Relaxed structures from a DFT study of these cases:
- the reaction Al* + pyridine(g) → Al(py)* (py = pyridine) at a top Al atom (originally bonded to 5 F) on α-AlF3(01-12) at its fivefold site
- the reaction Al(py)* + 3 F* → Al vacancy + AlF3(py)(g) (py = pyridine) at a top Al atom (originally bonded to 5 F) on α-AlF3(01-12) at its fivefold site
- the reaction Al* + 3 F* → Al vacancy + AlF3(g) at a top Al atom (originally bonded to 5 F) on α-AlF3(01-12) at its fivefold site
- the reaction Al* + 3 F* + pyridine(g) → Al vacancy + AlF3(py)(g) (py = pyridine) at a top Al atom (originally bonded to 5 F) on α-AlF3(01-12) at its fivefold site
- the vacancy left by removing a top Al atom (originally bonded to 5 F) and 3 F on α-AlF3(01-12) at its fivefold site
- the etch reaction AlF3(s) + pyridine(g) → AlF3(py)(g) (py = pyridine) of bulk AlF3 (R-3c)
- a top Al atom (originally bonded to 5 F) carrying 1 py (py = pyridine) on α-AlF3(01-12) at its fivefold site

They can include metastable forms and reference structures, such as a clean host or a free molecule. Learned potentials proposed many of the starting structures, and made any amorphous part.

A slab (Al48C5F144H5N), relaxed in r2SCAN+rVV10 with the first 56 atoms held:
203
Lattice="13.872 0 0 0.5614 13.8607 0 0 0 30" pbc="T T F"
F 6.68 0.451 6
F 13.616 0.451 6.001
F 3.353 3.916 6
F 10.285 3.914 6.001
F 6.958 7.379 6.001
F 13.898 7.383 6
F 3.633 10.847 6
F 10.57 10.849 6
F 1.965 0.369 7.363
F 8.901 0.369 7.363
F 3.991 1.794 7.396
F 10.927 1.794 7.397
F 5.574 3.834 7.363
F 12.509 3.834 7.362
F 0.663 5.26 7.395
F 7.6 5.259 7.396
F 2.246 7.3 7.363
F 9.181 7.299 7.362
F 4.272 8.725 7.396
F 11.207 8.725 7.395
F 5.854 10.765 7.363
F 12.791 10.765 7.363
F 0.944 12.19 7.396
F 7.88 12.19 7.396
Al 0.153 0.141 7.579
Al 7.089 0.141 7.579
Al 3.762 3.606 7.579
Al 10.697 3.606 7.58
Al 0.434 7.072 7.579
Al 7.37 7.071 7.579
Al 4.042 10.536 7.579
Al 10.978 10.537 7.579
Al 3.605 0.18 7.966
Al 10.541 0.18 7.967
Al 0.277 3.646 7.966
Al 7.214 3.645 7.967
Al 3.886 7.111 7.966
Al 10.822 7.111 7.965
Al 0.559 10.576 7.966
Al 7.494 10.576 7.966
F 6.93 1.913 8.076
F 13.866 1.913 8.076
F 2.002 3.298 8.083
F 8.938 3.297 8.086
F 3.603 5.378 8.076
F 10.539 5.378 8.075
F 5.611 6.763 8.085
F 12.546 6.763 8.082
F 7.211 8.843 8.075
F 14.147 8.843 8.077
F 2.283 10.227 8.084
F 9.219 10.228 8.083
F 3.883 12.308 8.076
F 10.819 12.308 8.077
F 5.891 13.693 8.084
F 12.827 13.693 8.084
F 4.142 3.338 9.417
F 0.815 6.802 9.42
F 7.748 6.808 9.422
F 4.421 10.269 9.422
F 11.356 10.267 9.417
F 1.097 13.728 9.42
F 8.028 13.735 9.423
F 11.052 3.363 9.47
F 3.292 0.605 9.615
F 10.229 0.593 9.618
F 6.925 4.076 9.618
F 13.846 4.07 9.614
F 3.567 7.539 9.613
F 10.505 7.513 9.617
F 7.176 11.003 9.613
F 14.115 11 9.614
F 5.458 0.6 10.877
F 12.396 0.584 10.876
F 0.688 2.007 10.874
F 7.607 2.018 10.882
F 2.136 4.066 10.871
F 4.274 5.486 10.876
F 5.731 7.535 10.869
F 12.673 7.524 10.863
F 0.946 8.943 10.877
F 7.879 8.953 10.877
F 2.408 10.991 10.873
F 9.342 10.999 10.874
F 4.556 12.412 10.879
F 11.494 12.402 10.88
F 9.077 4.067 10.972
F 11.21 5.473 10.961
Al 0.276 0.274 11.133
Al 7.212 0.28 11.139
Al 3.882 3.743 11.131
Al 0.548 7.202 11.135
Al 7.485 7.212 11.136
Al 4.159 10.674 11.137
Al 11.094 10.669 11.131
Al 10.831 3.728 11.244
Al 3.745 0.281 11.348
Al 0.425 3.739 11.347
Al 4.02 7.213 11.346
Al 0.694 10.671 11.346
Al 7.629 10.68 11.347
Al 10.681 0.268 11.354
Al 7.353 3.75 11.354
Al 10.957 7.209 11.351
F 3.493 2.044 11.614
F 10.432 2.011 11.632
F 5.593 3.422 11.591
F 12.567 3.386 11.609
F 7.089 5.518 11.612
F 14.044 5.504 11.615
F 2.268 6.889 11.611
F 9.198 6.9 11.62
F 3.772 8.977 11.615
F 10.702 8.978 11.592
F 12.813 10.347 11.609
F 5.875 10.355 11.612
F 7.377 12.442 11.613
F 14.324 12.434 11.616
F 2.554 13.812 11.614
F 9.486 13.804 11.614
F 6.903 0.744 12.877
F 13.832 0.743 12.869
F 3.588 4.212 12.869
F 7.159 7.689 12.867
F 14.113 7.673 12.872
F 3.846 11.141 12.874
F 10.783 11.118 12.872
F 10.622 4.088 13
F 4.142 0.003 13.066
F 0.841 3.47 13.063
F 7.666 3.473 13.072
F 4.407 6.945 13.068
F 11.371 7.018 13.061
F 1.089 10.391 13.064
F 8.014 10.407 13.068
F 11.631 13.827 13.075
F 2.128 0.622 14.399
F 9.051 0.63 14.442
F 4.282 2.143 14.398
F 0.958 5.616 14.411
F 7.864 5.632 14.419
F 2.392 7.583 14.421
F 9.317 7.627 14.4
F 4.54 9.08 14.418
F 5.999 11.038 14.416
F 12.943 11.031 14.393
F 1.23 12.528 14.387
F 8.151 12.542 14.406
Al 0.385 0.402 14.504
Al 7.308 0.421 14.526
F 11.238 2.07 14.457
Al 3.987 3.882 14.517
F 5.719 4.12 14.47
F 12.721 4.09 14.451
Al 0.647 7.348 14.52
Al 7.581 7.366 14.51
F 11.492 9.08 14.479
Al 4.257 10.816 14.521
Al 11.196 10.807 14.519
Al 10.973 3.822 14.795
Al 3.888 0.399 14.901
Al 10.822 0.372 14.912
Al 0.58 3.87 14.896
Al 7.487 3.865 14.901
Al 4.154 7.332 14.909
Al 11.084 7.327 14.891
Al 0.83 10.791 14.896
Al 7.764 10.802 14.906
F 9.224 3.512 15
F 10.728 5.584 14.982
F 5.68 0.079 15.099
F 12.645 0.068 15.12
F 0.284 2.046 15.127
F 7.149 2.057 15.143
F 2.374 3.538 15.085
F 3.837 5.532 15.12
F 5.954 7.033 15.095
F 12.899 7.017 15.106
F 0.518 8.996 15.13
F 7.439 9.006 15.135
F 2.63 10.489 15.099
F 9.562 10.487 15.091
F 11.076 12.436 15.132
F 4.131 12.459 15.134
F 10.52 0.694 16.524
F 3.585 0.827 16.481
F 0.382 4.268 16.507
F 7.26 4.291 16.503
F 3.869 7.739 16.497
F 10.779 7.66 16.5
F 0.534 11.226 16.476
F 7.478 11.226 16.49
H 12.635 2.235 16.743
N 11.165 3.68 16.771
H 9.669 5.094 17.033
C 12.017 2.842 17.38
C 10.36 4.44 17.542
C 12.111 2.743 18.754
C 10.394 4.392 18.919
H 12.82 2.051 19.186
C 11.289 3.531 19.54
H 9.724 5.024 19.485
H 11.339 3.474 20.62

A slab (Al48C5F144H5N), relaxed in r2SCAN+rVV10 with the first 56 atoms held:
203
Lattice="13.872 0 0 0.5614 13.8607 0 0 0 30" pbc="T T F"
F 6.68 0.451 6
F 13.616 0.451 6.001
F 3.353 3.916 6
F 10.285 3.914 6.001
F 6.958 7.379 6.001
F 13.898 7.383 6
F 3.633 10.847 6
F 10.57 10.849 6
F 1.965 0.369 7.363
F 8.901 0.369 7.363
F 3.991 1.794 7.396
F 10.927 1.794 7.397
F 5.574 3.834 7.363
F 12.509 3.834 7.362
F 0.663 5.26 7.395
F 7.6 5.259 7.396
F 2.246 7.3 7.363
F 9.181 7.299 7.362
F 4.272 8.725 7.396
F 11.207 8.725 7.395
F 5.854 10.765 7.363
F 12.791 10.765 7.363
F 0.944 12.19 7.396
F 7.88 12.19 7.396
Al 0.153 0.141 7.579
Al 7.089 0.141 7.579
Al 3.762 3.606 7.579
Al 10.697 3.606 7.58
Al 0.434 7.072 7.579
Al 7.37 7.071 7.579
Al 4.042 10.536 7.579
Al 10.978 10.537 7.579
Al 3.605 0.18 7.966
Al 10.541 0.18 7.967
Al 0.277 3.646 7.966
Al 7.214 3.645 7.967
Al 3.886 7.111 7.966
Al 10.822 7.111 7.965
Al 0.559 10.576 7.966
Al 7.494 10.576 7.966
F 6.93 1.913 8.076
F 13.866 1.913 8.076
F 2.002 3.298 8.083
F 8.938 3.297 8.086
F 3.603 5.378 8.076
F 10.539 5.378 8.075
F 5.611 6.763 8.085
F 12.546 6.763 8.082
F 7.211 8.843 8.075
F 14.147 8.843 8.077
F 2.283 10.227 8.084
F 9.219 10.228 8.083
F 3.883 12.308 8.076
F 10.819 12.308 8.077
F 5.891 13.693 8.084
F 12.827 13.693 8.084
F 4.138 3.337 9.416
F 0.816 6.8 9.418
F 7.746 6.808 9.423
F 4.421 10.268 9.422
F 11.358 10.27 9.416
F 1.094 13.731 9.424
F 8.03 13.734 9.423
F 11.048 3.366 9.473
F 3.294 0.604 9.615
F 10.234 0.593 9.619
F 6.929 4.078 9.617
F 13.849 4.067 9.616
F 3.567 7.54 9.612
F 10.501 7.514 9.615
F 7.176 11.003 9.613
F 14.115 11.001 9.615
F 5.461 0.6 10.881
F 12.399 0.587 10.889
F 0.692 2.006 10.884
F 7.61 2.019 10.879
F 2.133 4.063 10.883
F 4.272 5.484 10.871
F 5.731 7.535 10.869
F 12.671 7.523 10.855
F 0.945 8.942 10.876
F 7.878 8.951 10.877
F 2.409 10.99 10.873
F 9.342 11.001 10.87
F 4.559 12.41 10.877
F 11.499 12.406 10.887
F 9.077 4.072 10.989
F 11.208 5.473 10.965
Al 0.279 0.273 11.141
Al 7.216 0.28 11.138
Al 3.882 3.741 11.129
Al 0.547 7.2 11.13
Al 7.483 7.212 11.139
Al 4.16 10.672 11.137
Al 11.095 10.672 11.129
Al 3.747 0.279 11.348
Al 10.831 3.729 11.252
Al 4.02 7.212 11.344
Al 10.954 7.211 11.345
Al 0.695 10.67 11.346
Al 7.63 10.679 11.346
Al 10.683 0.272 11.36
Al 0.422 3.737 11.353
Al 7.35 3.751 11.353
F 3.494 2.042 11.614
F 10.426 2.014 11.633
F 5.592 3.419 11.584
F 12.567 3.381 11.605
F 7.085 5.519 11.612
F 14.041 5.503 11.614
F 2.267 6.887 11.608
F 9.196 6.901 11.62
F 3.771 8.975 11.615
F 10.7 8.98 11.585
F 12.813 10.346 11.609
F 5.875 10.354 11.612
F 7.379 12.441 11.614
F 14.325 12.432 11.619
F 2.558 13.807 11.613
F 9.488 13.802 11.614
F 6.919 0.746 12.876
F 13.848 0.737 12.88
F 3.595 4.211 12.866
F 7.158 7.685 12.874
F 14.107 7.666 12.865
F 3.847 11.14 12.874
F 10.782 11.12 12.868
F 10.655 4.076 13.015
F 0.804 3.474 13.081
F 7.648 3.478 13.073
F 4.413 6.938 13.064
F 11.367 7.024 13.052
F 1.092 10.388 13.064
F 8.016 10.396 13.065
F 4.703 13.859 13.065
F 11.622 13.854 13.087
F 2.133 0.632 14.416
F 4.306 2.137 14.386
F 0.957 5.606 14.441
F 7.857 5.636 14.441
F 2.393 7.578 14.387
F 9.309 7.646 14.407
F 4.542 9.076 14.415
F 11.5 9.08 14.45
F 6.001 11.037 14.413
F 12.948 11.027 14.394
F 1.249 12.524 14.401
F 8.164 12.536 14.378
Al 0.391 0.4 14.523
Al 7.314 0.412 14.524
F 9.058 0.629 14.505
F 11.229 2.082 14.542
Al 3.989 3.874 14.512
F 5.717 4.131 14.481
Al 0.653 7.34 14.508
Al 7.574 7.369 14.521
Al 4.259 10.813 14.52
Al 11.2 10.802 14.511
F 12.711 4.115 14.561
Al 10.951 3.843 14.832
Al 3.898 0.397 14.9
Al 10.845 0.36 14.936
Al 0.588 3.84 14.926
Al 7.476 3.865 14.902
Al 4.146 7.326 14.899
Al 11.075 7.341 14.873
Al 0.835 10.786 14.898
Al 7.769 10.803 14.899
F 9.21 3.497 14.964
F 10.695 5.61 14.956
F 12.649 0.038 15.103
F 5.689 0.059 15.09
F 7.14 2.049 15.138
F 2.382 3.501 15.059
F 3.822 5.525 15.113
F 5.944 7.033 15.102
F 12.898 7.011 15.088
F 0.524 8.983 15.127
F 7.428 9.011 15.145
F 2.635 10.48 15.1
F 9.566 10.474 15.086
F 11.072 12.426 15.118
F 4.131 12.457 15.133
F 0.261 2.038 15.15
F 3.62 0.831 16.482
F 0.491 4.238 16.547
F 7.268 4.241 16.517
F 3.836 7.733 16.484
F 10.831 7.683 16.491
F 0.536 11.204 16.481
F 7.488 11.255 16.477
F 10.579 0.605 16.568
N 11.027 3.861 16.832
H 12.467 5.346 16.829
H 9.539 2.443 17.071
C 11.804 4.771 17.451
C 10.166 3.149 17.586
C 11.775 4.973 18.815
C 10.083 3.297 18.956
H 12.424 5.719 19.251
H 9.373 2.696 19.506
C 10.902 4.221 19.586
H 10.852 4.363 20.658
